Relaxed structures: MgBr2 on ZrSeS

In the stack, the two sheets are strained by up to about 3% to share a cell.

The stack (Br14Mg7S7Se7Zr7), relaxed in r2SCAN+rVV10:
42
Lattice="10.0005 0 0 -5.0003 8.6607 0 0 0 23.3926" pbc="T T F"
Se 2.143 0.412 7.022
Se 8.572 1.648 7.022
Se 5.001 2.887 7.024
Se 1.43 4.124 7.022
Se -2.145 5.361 7.022
Se 4.287 6.6 7.021
Se 0.714 7.838 7.023
Zr 6.429 1.237 8.623
Zr 2.859 2.473 8.622
Zr -0.715 3.71 8.62
Zr 5.715 4.95 8.623
Zr 2.144 6.189 8.62
Zr -1.431 7.424 8.622
Zr -5 8.66 8.622
S 4.282 0.824 9.991
S 0.722 2.06 9.981
S 7.147 3.295 9.988
S 3.575 4.545 9.981
S -0.003 5.772 9.968
S -3.574 7.009 9.992
S 2.855 8.252 9.988
Br 6.029 0.998 13.364
Br -0.416 2.233 13.374
Br 3.165 3.461 13.371
Br 6.74 4.711 13.367
Br 0.315 5.945 13.389
Br 3.886 7.176 13.363
Br -2.547 8.422 13.359
Mg 0.313 0.169 14.88
Mg 3.88 1.399 14.876
Mg 7.453 2.646 14.901
Mg 1.03 3.879 14.883
Mg 4.595 5.128 14.877
Mg -1.84 6.36 14.878
Mg 1.735 7.592 14.878
Br 8.168 0.578 16.407
Br 1.738 1.819 16.407
Br 5.308 3.058 16.405
Br -1.117 4.296 16.408
Br 2.455 5.531 16.406
Br 6.025 6.77 16.407
Br -0.406 8.007 16.405
